Relaxed structures from a DFT study of an adlayer of MeCp on Ir(111)

They can include metastable forms and reference structures, such as a clean host or a free molecule. Learned potentials proposed many of the starting structures, and made any amorphous part.

A slab (C6H7Ir150), relaxed in rev-vdW-DF2 with the first 100 atoms held:
163
Lattice="13.643 0 0 -6.8215 11.8152 0 0 0 30" pbc="T T F"
Ir 1.364 0.788 6
Ir 4.093 0.788 6
Ir 6.821 0.788 6
Ir 9.55 0.788 6
Ir 12.279 0.788 6
Ir 0 3.151 6
Ir 2.729 3.151 6
Ir 5.457 3.151 6
Ir 8.186 3.151 6
Ir 10.914 3.151 6
Ir -1.364 5.514 6
Ir 1.364 5.514 6
Ir 4.093 5.514 6
Ir 6.822 5.514 6
Ir 9.55 5.514 6
Ir -2.729 7.877 6
Ir 0 7.877 6
Ir 2.729 7.877 6
Ir 5.457 7.877 6
Ir 8.186 7.877 6
Ir -4.093 10.24 6
Ir -1.364 10.24 6
Ir 1.364 10.24 6
Ir 4.093 10.24 6
Ir 6.822 10.24 6
Ir 0 0 8.228
Ir 2.729 0 8.228
Ir 5.457 0 8.228
Ir 8.186 0 8.228
Ir 10.914 0 8.228
Ir -1.364 2.363 8.228
Ir 1.364 2.363 8.228
Ir 4.093 2.363 8.228
Ir 6.822 2.363 8.228
Ir 9.55 2.363 8.228
Ir -2.729 4.726 8.228
Ir 0 4.726 8.228
Ir 2.729 4.726 8.228
Ir 5.457 4.726 8.228
Ir 8.186 4.726 8.228
Ir -4.093 7.089 8.228
Ir -1.364 7.089 8.228
Ir 1.364 7.089 8.228
Ir 4.093 7.089 8.228
Ir 6.821 7.089 8.228
Ir -5.457 9.452 8.228
Ir -2.729 9.452 8.228
Ir 0 9.452 8.228
Ir 2.729 9.452 8.228
Ir 5.457 9.452 8.228
Ir 0 1.575 10.456
Ir 2.729 1.575 10.456
Ir 5.457 1.575 10.456
Ir 8.186 1.575 10.456
Ir 10.914 1.575 10.456
Ir -1.364 3.938 10.456
Ir 1.364 3.938 10.456
Ir 4.093 3.938 10.456
Ir 6.822 3.938 10.456
Ir 9.55 3.938 10.456
Ir -2.729 6.301 10.456
Ir 0 6.301 10.456
Ir 2.729 6.301 10.456
Ir 5.457 6.301 10.456
Ir 8.186 6.301 10.456
Ir -4.093 8.665 10.456
Ir -1.364 8.665 10.456
Ir 1.364 8.665 10.456
Ir 4.093 8.665 10.456
Ir 6.821 8.665 10.456
Ir -5.457 11.027 10.456
Ir -2.729 11.027 10.456
Ir 0 11.027 10.456
Ir 2.729 11.027 10.456
Ir 5.457 11.027 10.456
Ir 1.364 0.788 12.684
Ir 4.093 0.788 12.684
Ir 6.821 0.788 12.684
Ir 9.55 0.788 12.684
Ir 12.279 0.788 12.684
Ir 0 3.151 12.684
Ir 2.729 3.151 12.684
Ir 5.457 3.151 12.684
Ir 8.186 3.151 12.684
Ir 10.914 3.151 12.684
Ir -1.364 5.514 12.684
Ir 1.364 5.514 12.684
Ir 4.093 5.514 12.684
Ir 6.822 5.514 12.684
Ir 9.55 5.514 12.684
Ir -2.729 7.877 12.684
Ir 0 7.877 12.684
Ir 2.729 7.877 12.684
Ir 5.457 7.877 12.684
Ir 8.186 7.877 12.684
Ir -4.093 10.24 12.684
Ir -1.364 10.24 12.684
Ir 1.364 10.24 12.684
Ir 4.093 10.24 12.684
Ir 6.822 10.24 12.684
Ir 2.731 0 14.9
Ir 5.465 0.001 14.899
Ir 8.193 0.011 14.913
Ir 10.917 0.018 14.923
Ir 13.64 0.003 14.898
Ir 1.362 2.363 14.901
Ir 4.099 2.362 14.899
Ir 6.837 2.36 14.913
Ir 9.554 2.364 14.924
Ir 12.262 2.357 14.918
Ir -0.006 4.722 14.907
Ir 2.732 4.725 14.895
Ir 5.466 4.722 14.903
Ir 8.205 4.717 14.924
Ir 10.904 4.713 14.916
Ir -1.364 7.085 14.901
Ir 1.367 7.09 14.896
Ir 4.097 7.088 14.897
Ir 6.825 7.085 14.901
Ir 9.553 7.081 14.899
Ir -5.455 9.451 14.899
Ir -2.726 9.451 14.9
Ir 0.004 9.454 14.899
Ir 2.729 9.459 14.904
Ir 5.457 9.453 14.901
Ir 0.027 1.564 17.077
Ir 2.73 1.576 17.087
Ir 5.442 1.571 17.08
Ir 1.372 3.941 17.083
Ir 4.09 3.94 17.085
Ir -1.323 3.963 17.062
Ir 6.784 3.959 17.067
Ir -2.724 6.332 17.081
Ir 0.007 6.307 17.084
Ir 2.73 6.301 17.083
Ir 5.451 6.306 17.084
Ir 8.183 6.328 17.082
Ir -4.091 8.669 17.084
Ir -1.363 8.665 17.087
Ir 1.363 8.659 17.086
Ir 4.096 8.654 17.084
Ir 6.822 8.665 17.088
Ir -5.451 11.025 17.084
Ir -2.729 11.027 17.082
Ir -0.013 11.013 17.084
Ir 2.729 10.982 17.07
Ir 5.478 11.011 17.081
Ir 8.157 1.557 17.157
Ir 10.934 1.551 17.267
Ir 9.54 3.967 17.262
C 8.644 1.835 19.221
C 10.038 1.276 19.266
C 11.002 2.341 19.313
C 8.852 3.324 19.264
C 10.255 3.63 19.313
H 10.223 0.279 19.672
H 8.079 3.981 19.669
H 11.995 2.253 19.756
H 10.672 4.535 19.756
H 7.537 0.169 20.055
H 6.651 1.71 20.067
C 7.643 1.254 20.2
H 7.978 1.437 21.238

A slab (C6H7Ir150), relaxed in rev-vdW-DF2 with the first 100 atoms held:
163
Lattice="13.643 0 0 -6.8215 11.8152 0 0 0 30" pbc="T T F"
Ir 1.364 0.788 6
Ir 4.093 0.788 6
Ir 6.821 0.788 6
Ir 9.55 0.788 6
Ir 12.279 0.788 6
Ir 0 3.151 6
Ir 2.729 3.151 6
Ir 5.457 3.151 6
Ir 8.186 3.151 6
Ir 10.914 3.151 6
Ir -1.364 5.514 6
Ir 1.364 5.514 6
Ir 4.093 5.514 6
Ir 6.822 5.514 6
Ir 9.55 5.514 6
Ir -2.729 7.877 6
Ir 0 7.877 6
Ir 2.729 7.877 6
Ir 5.457 7.877 6
Ir 8.186 7.877 6
Ir -4.093 10.24 6
Ir -1.364 10.24 6
Ir 1.364 10.24 6
Ir 4.093 10.24 6
Ir 6.822 10.24 6
Ir 0 0 8.228
Ir 2.729 0 8.228
Ir 5.457 0 8.228
Ir 8.186 0 8.228
Ir 10.914 0 8.228
Ir -1.364 2.363 8.228
Ir 1.364 2.363 8.228
Ir 4.093 2.363 8.228
Ir 6.822 2.363 8.228
Ir 9.55 2.363 8.228
Ir -2.729 4.726 8.228
Ir 0 4.726 8.228
Ir 2.729 4.726 8.228
Ir 5.457 4.726 8.228
Ir 8.186 4.726 8.228
Ir -4.093 7.089 8.228
Ir -1.364 7.089 8.228
Ir 1.364 7.089 8.228
Ir 4.093 7.089 8.228
Ir 6.821 7.089 8.228
Ir -5.457 9.452 8.228
Ir -2.729 9.452 8.228
Ir 0 9.452 8.228
Ir 2.729 9.452 8.228
Ir 5.457 9.452 8.228
Ir 0 1.575 10.456
Ir 2.729 1.575 10.456
Ir 5.457 1.575 10.456
Ir 8.186 1.575 10.456
Ir 10.914 1.575 10.456
Ir -1.364 3.938 10.456
Ir 1.364 3.938 10.456
Ir 4.093 3.938 10.456
Ir 6.822 3.938 10.456
Ir 9.55 3.938 10.456
Ir -2.729 6.301 10.456
Ir 0 6.301 10.456
Ir 2.729 6.301 10.456
Ir 5.457 6.301 10.456
Ir 8.186 6.301 10.456
Ir -4.093 8.665 10.456
Ir -1.364 8.665 10.456
Ir 1.364 8.665 10.456
Ir 4.093 8.665 10.456
Ir 6.821 8.665 10.456
Ir -5.457 11.027 10.456
Ir -2.729 11.027 10.456
Ir 0 11.027 10.456
Ir 2.729 11.027 10.456
Ir 5.457 11.027 10.456
Ir 1.364 0.788 12.684
Ir 4.093 0.788 12.684
Ir 6.821 0.788 12.684
Ir 9.55 0.788 12.684
Ir 12.279 0.788 12.684
Ir 0 3.151 12.684
Ir 2.729 3.151 12.684
Ir 5.457 3.151 12.684
Ir 8.186 3.151 12.684
Ir 10.914 3.151 12.684
Ir -1.364 5.514 12.684
Ir 1.364 5.514 12.684
Ir 4.093 5.514 12.684
Ir 6.822 5.514 12.684
Ir 9.55 5.514 12.684
Ir -2.729 7.877 12.684
Ir 0 7.877 12.684
Ir 2.729 7.877 12.684
Ir 5.457 7.877 12.684
Ir 8.186 7.877 12.684
Ir -4.093 10.24 12.684
Ir -1.364 10.24 12.684
Ir 1.364 10.24 12.684
Ir 4.093 10.24 12.684
Ir 6.822 10.24 12.684
Ir 2.731 0.001 14.895
Ir -1.362 2.362 14.9
Ir 1.368 2.366 14.9
Ir 4.094 2.368 14.902
Ir 6.821 2.365 14.9
Ir 9.552 2.362 14.898
Ir -2.726 4.726 14.9
Ir 0.008 4.728 14.899
Ir 2.736 4.737 14.913
Ir 5.46 4.75 14.927
Ir 8.183 4.729 14.897
Ir -1.358 7.088 14.901
Ir 1.379 7.086 14.913
Ir 4.097 7.09 14.927
Ir 6.806 7.083 14.915
Ir 9.548 7.089 14.902
Ir 0.009 9.447 14.903
Ir 2.746 9.444 14.922
Ir 5.448 9.439 14.915
Ir 8.179 9.448 14.908
Ir -2.725 9.451 14.895
Ir -6.821 11.812 14.9
Ir -1.361 11.813 14.895
Ir 1.367 11.812 14.9
Ir 4.096 11.807 14.898
Ir 0.001 1.577 17.087
Ir 2.726 1.567 17.085
Ir 5.46 1.565 17.082
Ir 8.186 1.576 17.088
Ir 10.915 1.58 17.084
Ir -1.364 3.938 17.082
Ir 1.351 3.926 17.086
Ir 4.09 3.894 17.065
Ir 6.845 3.923 17.079
Ir 9.556 3.936 17.084
Ir -2.728 6.302 17.087
Ir -0.015 6.296 17.083
Ir 8.209 6.289 17.078
Ir -4.085 8.667 17.083
Ir -1.368 8.667 17.085
Ir 1.327 8.685 17.066
Ir 6.862 8.685 17.062
Ir -5.451 11.032 17.084
Ir -2.728 11.027 17.082
Ir -0.006 11.033 17.084
Ir 2.725 11.056 17.08
Ir 5.463 11.059 17.079
Ir 2.706 6.28 17.162
Ir 5.473 6.271 17.297
Ir 4.084 8.696 17.252
C 3.227 6.599 19.207
C 4.616 6.036 19.339
C 5.554 7.13 19.325
C 3.395 8.082 19.265
C 4.794 8.408 19.304
H 4.199 3.939 19.711
H 2.61 8.735 19.652
H 5.2 9.324 19.733
H 2.451 6.154 19.844
H 6.55 7.067 19.767
H 5.887 4.42 20.025
C 4.842 4.754 20.087
H 4.58 4.915 21.149

A slab (C6H7Ir150), relaxed in rev-vdW-DF2 with the first 100 atoms held:
163
Lattice="13.643 0 0 -6.8215 11.8152 0 0 0 30" pbc="T T F"
Ir 1.364 0.788 6
Ir 4.093 0.788 6
Ir 6.821 0.788 6
Ir 9.55 0.788 6
Ir 12.279 0.788 6
Ir 0 3.151 6
Ir 2.729 3.151 6
Ir 5.457 3.151 6
Ir 8.186 3.151 6
Ir 10.914 3.151 6
Ir -1.364 5.514 6
Ir 1.364 5.514 6
Ir 4.093 5.514 6
Ir 6.822 5.514 6
Ir 9.55 5.514 6
Ir -2.729 7.877 6
Ir 0 7.877 6
Ir 2.729 7.877 6
Ir 5.457 7.877 6
Ir 8.186 7.877 6
Ir -4.093 10.24 6
Ir -1.364 10.24 6
Ir 1.364 10.24 6
Ir 4.093 10.24 6
Ir 6.822 10.24 6
Ir 0 0 8.228
Ir 2.729 0 8.228
Ir 5.457 0 8.228
Ir 8.186 0 8.228
Ir 10.914 0 8.228
Ir -1.364 2.363 8.228
Ir 1.364 2.363 8.228
Ir 4.093 2.363 8.228
Ir 6.822 2.363 8.228
Ir 9.55 2.363 8.228
Ir -2.729 4.726 8.228
Ir 0 4.726 8.228
Ir 2.729 4.726 8.228
Ir 5.457 4.726 8.228
Ir 8.186 4.726 8.228
Ir -4.093 7.089 8.228
Ir -1.364 7.089 8.228
Ir 1.364 7.089 8.228
Ir 4.093 7.089 8.228
Ir 6.821 7.089 8.228
Ir -5.457 9.452 8.228
Ir -2.729 9.452 8.228
Ir 0 9.452 8.228
Ir 2.729 9.452 8.228
Ir 5.457 9.452 8.228
Ir 0 1.575 10.456
Ir 2.729 1.575 10.456
Ir 5.457 1.575 10.456
Ir 8.186 1.575 10.456
Ir 10.914 1.575 10.456
Ir -1.364 3.938 10.456
Ir 1.364 3.938 10.456
Ir 4.093 3.938 10.456
Ir 6.822 3.938 10.456
Ir 9.55 3.938 10.456
Ir -2.729 6.301 10.456
Ir 0 6.301 10.456
Ir 2.729 6.301 10.456
Ir 5.457 6.301 10.456
Ir 8.186 6.301 10.456
Ir -4.093 8.665 10.456
Ir -1.364 8.665 10.456
Ir 1.364 8.665 10.456
Ir 4.093 8.665 10.456
Ir 6.821 8.665 10.456
Ir -5.457 11.027 10.456
Ir -2.729 11.027 10.456
Ir 0 11.027 10.456
Ir 2.729 11.027 10.456
Ir 5.457 11.027 10.456
Ir 1.364 0.788 12.684
Ir 4.093 0.788 12.684
Ir 6.821 0.788 12.684
Ir 9.55 0.788 12.684
Ir 12.279 0.788 12.684
Ir 0 3.151 12.684
Ir 2.729 3.151 12.684
Ir 5.457 3.151 12.684
Ir 8.186 3.151 12.684
Ir 10.914 3.151 12.684
Ir -1.364 5.514 12.684
Ir 1.364 5.514 12.684
Ir 4.093 5.514 12.684
Ir 6.822 5.514 12.684
Ir 9.55 5.514 12.684
Ir -2.729 7.877 12.684
Ir 0 7.877 12.684
Ir 2.729 7.877 12.684
Ir 5.457 7.877 12.684
Ir 8.186 7.877 12.684
Ir -4.093 10.24 12.684
Ir -1.364 10.24 12.684
Ir 1.364 10.24 12.684
Ir 4.093 10.24 12.684
Ir 6.822 10.24 12.684
Ir 0.004 -0.001 14.897
Ir 10.917 0.001 14.896
Ir -1.363 2.369 14.905
Ir 1.364 2.364 14.901
Ir 4.095 2.361 14.898
Ir 6.824 2.362 14.9
Ir 9.554 2.365 14.899
Ir -2.72 4.735 14.912
Ir 0.002 4.745 14.924
Ir 2.725 4.728 14.897
Ir 5.46 4.726 14.9
Ir 8.194 4.727 14.898
Ir -4.079 7.087 14.912
Ir -1.36 7.09 14.924
Ir 1.344 7.081 14.92
Ir 4.09 7.089 14.9
Ir 6.827 7.088 14.899
Ir -5.449 9.448 14.903
Ir -2.71 9.444 14.926
Ir -0.012 9.438 14.916
Ir 2.723 9.448 14.906
Ir 5.461 9.452 14.893
Ir -4.089 11.812 14.901
Ir -1.361 11.806 14.899
Ir 1.365 11.811 14.901
Ir 0.003 1.565 17.085
Ir 2.73 1.576 17.089
Ir 5.459 1.58 17.084
Ir 8.187 1.576 17.087
Ir 10.913 1.57 17.086
Ir -1.362 3.894 17.07
Ir 1.385 3.923 17.082
Ir 4.099 3.936 17.083
Ir 6.822 3.938 17.082
Ir 9.537 3.924 17.084
Ir -2.759 6.285 17.141
Ir 2.755 6.29 17.073
Ir 5.458 6.303 17.087
Ir 8.169 6.296 17.081
Ir -4.13 8.686 17.066
Ir 1.403 8.69 17.061
Ir 4.1 8.667 17.081
Ir 6.817 8.666 17.085
Ir -5.464 11.033 17.084
Ir 2.736 11.033 17.085
Ir 5.457 11.026 17.082
Ir -2.731 11.055 17.083
Ir 0.005 11.056 17.082
Ir 0.025 6.28 17.293
Ir -1.366 8.691 17.27
C -2.284 6.576 19.191
C -0.914 5.994 19.285
C -2.076 8.054 19.272
C -0.669 8.337 19.327
C 0.075 7.037 19.375
H -0.749 4.991 19.686
H -2.845 8.722 19.665
H -3.071 6.135 19.813
H -0.246 9.239 19.773
H 2.089 7.673 19.873
H 1.797 5.925 20.063
C 1.345 6.921 20.173
H 1.11 7.08 21.241

A slab (C6H7Ir150), relaxed in rev-vdW-DF2 with the first 100 atoms held:
163
Lattice="13.643 0 0 -6.8215 11.8152 0 0 0 30" pbc="T T F"
Ir 1.364 0.788 6
Ir 4.093 0.788 6
Ir 6.821 0.788 6
Ir 9.55 0.788 6
Ir 12.279 0.788 6
Ir 0 3.151 6
Ir 2.729 3.151 6
Ir 5.457 3.151 6
Ir 8.186 3.151 6
Ir 10.914 3.151 6
Ir -1.364 5.514 6
Ir 1.364 5.514 6
Ir 4.093 5.514 6
Ir 6.822 5.514 6
Ir 9.55 5.514 6
Ir -2.729 7.877 6
Ir 0 7.877 6
Ir 2.729 7.877 6
Ir 5.457 7.877 6
Ir 8.186 7.877 6
Ir -4.093 10.24 6
Ir -1.364 10.24 6
Ir 1.364 10.24 6
Ir 4.093 10.24 6
Ir 6.822 10.24 6
Ir 0 0 8.228
Ir 2.729 0 8.228
Ir 5.457 0 8.228
Ir 8.186 0 8.228
Ir 10.914 0 8.228
Ir -1.364 2.363 8.228
Ir 1.364 2.363 8.228
Ir 4.093 2.363 8.228
Ir 6.822 2.363 8.228
Ir 9.55 2.363 8.228
Ir -2.729 4.726 8.228
Ir 0 4.726 8.228
Ir 2.729 4.726 8.228
Ir 5.457 4.726 8.228
Ir 8.186 4.726 8.228
Ir -4.093 7.089 8.228
Ir -1.364 7.089 8.228
Ir 1.364 7.089 8.228
Ir 4.093 7.089 8.228
Ir 6.821 7.089 8.228
Ir -5.457 9.452 8.228
Ir -2.729 9.452 8.228
Ir 0 9.452 8.228
Ir 2.729 9.452 8.228
Ir 5.457 9.452 8.228
Ir 0 1.575 10.456
Ir 2.729 1.575 10.456
Ir 5.457 1.575 10.456
Ir 8.186 1.575 10.456
Ir 10.914 1.575 10.456
Ir -1.364 3.938 10.456
Ir 1.364 3.938 10.456
Ir 4.093 3.938 10.456
Ir 6.822 3.938 10.456
Ir 9.55 3.938 10.456
Ir -2.729 6.301 10.456
Ir 0 6.301 10.456
Ir 2.729 6.301 10.456
Ir 5.457 6.301 10.456
Ir 8.186 6.301 10.456
Ir -4.093 8.665 10.456
Ir -1.364 8.665 10.456
Ir 1.364 8.665 10.456
Ir 4.093 8.665 10.456
Ir 6.821 8.665 10.456
Ir -5.457 11.027 10.456
Ir -2.729 11.027 10.456
Ir 0 11.027 10.456
Ir 2.729 11.027 10.456
Ir 5.457 11.027 10.456
Ir 1.364 0.788 12.684
Ir 4.093 0.788 12.684
Ir 6.821 0.788 12.684
Ir 9.55 0.788 12.684
Ir 12.279 0.788 12.684
Ir 0 3.151 12.684
Ir 2.729 3.151 12.684
Ir 5.457 3.151 12.684
Ir 8.186 3.151 12.684
Ir 10.914 3.151 12.684
Ir -1.364 5.514 12.684
Ir 1.364 5.514 12.684
Ir 4.093 5.514 12.684
Ir 6.822 5.514 12.684
Ir 9.55 5.514 12.684
Ir -2.729 7.877 12.684
Ir 0 7.877 12.684
Ir 2.729 7.877 12.684
Ir 5.457 7.877 12.684
Ir 8.186 7.877 12.684
Ir -4.093 10.24 12.684
Ir -1.364 10.24 12.684
Ir 1.364 10.24 12.684
Ir 4.093 10.24 12.684
Ir 6.822 10.24 12.684
Ir 8.187 0 14.895
Ir 10.917 0 14.895
Ir -1.365 2.365 14.9
Ir 1.365 2.361 14.901
Ir 4.094 2.362 14.899
Ir 6.824 2.363 14.9
Ir 9.551 2.37 14.904
Ir -2.732 4.738 14.914
Ir -0.004 4.728 14.898
Ir 2.73 4.726 14.9
Ir 5.466 4.728 14.898
Ir 8.187 4.741 14.921
Ir -1.377 7.086 14.913
Ir 1.362 7.089 14.9
Ir 4.099 7.088 14.901
Ir 6.841 7.083 14.916
Ir 9.548 7.09 14.927
Ir -5.443 9.44 14.915
Ir -2.747 9.441 14.927
Ir -0.004 9.449 14.902
Ir 5.466 9.447 14.907
Ir 2.73 9.45 14.894
Ir -6.818 11.811 14.902
Ir -4.091 11.807 14.897
Ir -1.365 11.811 14.9
Ir 0 1.575 17.087
Ir 2.728 1.579 17.084
Ir 5.456 1.575 17.089
Ir 8.184 1.565 17.084
Ir 10.915 1.57 17.085
Ir -1.351 3.927 17.082
Ir 1.366 3.938 17.083
Ir 4.089 3.937 17.083
Ir 6.799 3.917 17.084
Ir 9.551 3.893 17.068
Ir 0.017 6.294 17.081
Ir 2.727 6.302 17.087
Ir 5.43 6.29 17.076
Ir -1.324 8.683 17.064
Ir 1.372 8.667 17.084
Ir 4.087 8.667 17.082
Ir 6.786 8.688 17.059
Ir 0.008 11.034 17.082
Ir 2.73 11.026 17.083
Ir 5.452 11.033 17.083
Ir -5.458 11.053 17.078
Ir -2.725 11.057 17.084
Ir -2.698 6.292 17.165
Ir 8.163 6.277 17.254
Ir -4.077 8.693 17.292
C -3.239 6.586 19.207
C 9.036 5.991 19.267
C 8.055 7.04 19.304
C -3.444 8.071 19.337
C 8.784 8.338 19.323
H 8.864 4.986 19.657
H 7.059 6.936 19.735
H -1.418 8.757 19.708
H -2.465 6.136 19.843
H -5.301 9.232 19.767
H -2.677 9.981 20.018
C -2.446 8.909 20.082
H -2.456 8.607 21.146

A slab (C6H7Ir150), relaxed in rev-vdW-DF2 with the first 100 atoms held:
163
Lattice="13.643 0 0 -6.8215 11.8152 0 0 0 30" pbc="T T F"
Ir 1.364 0.788 6
Ir 4.093 0.788 6
Ir 6.821 0.788 6
Ir 9.55 0.788 6
Ir 12.279 0.788 6
Ir 0 3.151 6
Ir 2.729 3.151 6
Ir 5.457 3.151 6
Ir 8.186 3.151 6
Ir 10.914 3.151 6
Ir -1.364 5.514 6
Ir 1.364 5.514 6
Ir 4.093 5.514 6
Ir 6.822 5.514 6
Ir 9.55 5.514 6
Ir -2.729 7.877 6
Ir 0 7.877 6
Ir 2.729 7.877 6
Ir 5.457 7.877 6
Ir 8.186 7.877 6
Ir -4.093 10.24 6
Ir -1.364 10.24 6
Ir 1.364 10.24 6
Ir 4.093 10.24 6
Ir 6.822 10.24 6
Ir 0 0 8.228
Ir 2.729 0 8.228
Ir 5.457 0 8.228
Ir 8.186 0 8.228
Ir 10.914 0 8.228
Ir -1.364 2.363 8.228
Ir 1.364 2.363 8.228
Ir 4.093 2.363 8.228
Ir 6.822 2.363 8.228
Ir 9.55 2.363 8.228
Ir -2.729 4.726 8.228
Ir 0 4.726 8.228
Ir 2.729 4.726 8.228
Ir 5.457 4.726 8.228
Ir 8.186 4.726 8.228
Ir -4.093 7.089 8.228
Ir -1.364 7.089 8.228
Ir 1.364 7.089 8.228
Ir 4.093 7.089 8.228
Ir 6.821 7.089 8.228
Ir -5.457 9.452 8.228
Ir -2.729 9.452 8.228
Ir 0 9.452 8.228
Ir 2.729 9.452 8.228
Ir 5.457 9.452 8.228
Ir 0 1.575 10.456
Ir 2.729 1.575 10.456
Ir 5.457 1.575 10.456
Ir 8.186 1.575 10.456
Ir 10.914 1.575 10.456
Ir -1.364 3.938 10.456
Ir 1.364 3.938 10.456
Ir 4.093 3.938 10.456
Ir 6.822 3.938 10.456
Ir 9.55 3.938 10.456
Ir -2.729 6.301 10.456
Ir 0 6.301 10.456
Ir 2.729 6.301 10.456
Ir 5.457 6.301 10.456
Ir 8.186 6.301 10.456
Ir -4.093 8.665 10.456
Ir -1.364 8.665 10.456
Ir 1.364 8.665 10.456
Ir 4.093 8.665 10.456
Ir 6.821 8.665 10.456
Ir -5.457 11.027 10.456
Ir -2.729 11.027 10.456
Ir 0 11.027 10.456
Ir 2.729 11.027 10.456
Ir 5.457 11.027 10.456
Ir 1.364 0.788 12.684
Ir 4.093 0.788 12.684
Ir 6.821 0.788 12.684
Ir 9.55 0.788 12.684
Ir 12.279 0.788 12.684
Ir 0 3.151 12.684
Ir 2.729 3.151 12.684
Ir 5.457 3.151 12.684
Ir 8.186 3.151 12.684
Ir 10.914 3.151 12.684
Ir -1.364 5.514 12.684
Ir 1.364 5.514 12.684
Ir 4.093 5.514 12.684
Ir 6.822 5.514 12.684
Ir 9.55 5.514 12.684
Ir -2.729 7.877 12.684
Ir 0 7.877 12.684
Ir 2.729 7.877 12.684
Ir 5.457 7.877 12.684
Ir 8.186 7.877 12.684
Ir -4.093 10.24 12.684
Ir -1.364 10.24 12.684
Ir 1.364 10.24 12.684
Ir 4.093 10.24 12.684
Ir 6.822 10.24 12.684
Ir -1.363 2.36 14.898
Ir 1.368 2.359 14.901
Ir 4.089 2.356 14.901
Ir 6.818 2.36 14.896
Ir 9.548 2.363 14.894
Ir -2.726 4.726 14.896
Ir 0.006 4.728 14.898
Ir 2.735 4.73 14.902
Ir 5.455 4.723 14.901
Ir 8.183 4.725 14.894
Ir -4.094 7.09 14.9
Ir -1.358 7.091 14.9
Ir 1.376 7.094 14.903
Ir 4.101 7.106 14.914
Ir 6.817 7.083 14.899
Ir 2.755 9.448 14.916
Ir -2.729 9.454 14.9
Ir 0.01 9.451 14.905
Ir 5.464 9.461 14.919
Ir 8.181 9.458 14.914
Ir -4.115 11.8 14.923
Ir -1.372 11.812 14.902
Ir 1.366 11.811 14.902
Ir 4.104 11.809 14.918
Ir 6.824 11.803 14.931
Ir 0.021 1.634 17.069
Ir 2.725 1.574 17.09
Ir 5.454 1.573 17.084
Ir 8.172 1.582 17.083
Ir 10.886 1.619 17.07
Ir 4.085 3.921 17.088
Ir 6.821 3.929 17.084
Ir 9.545 3.944 17.084
Ir -1.365 3.953 17.081
Ir 1.373 3.957 17.088
Ir -2.724 6.297 17.082
Ir 0.004 6.305 17.084
Ir 2.732 6.309 17.093
Ir 5.451 6.257 17.073
Ir 8.198 6.278 17.073
Ir 6.86 8.606 17.083
Ir -4.051 8.654 17.078
Ir -1.348 8.661 17.087
Ir 1.373 8.664 17.09
Ir -2.739 11.022 17.088
Ir -0.018 11.029 17.087
Ir 2.68 11.046 17.068
Ir 4.138 8.647 17.223
Ir -5.487 10.981 17.226
Ir 5.395 11.14 17.224
C 6.595 8.958 19.122
C 5.085 9.073 19.184
C 7.201 10.34 19.195
C 4.834 10.522 19.288
C 6.057 11.272 19.345
H 0.191 1.385 19.643
H 3.884 10.927 19.644
H 7.068 8.17 19.718
H -5.564 10.482 19.84
H 4.546 8.396 19.859
C 13.002 0.778 20.044
H 12.077 1.366 19.971
H 13.22 0.595 21.112
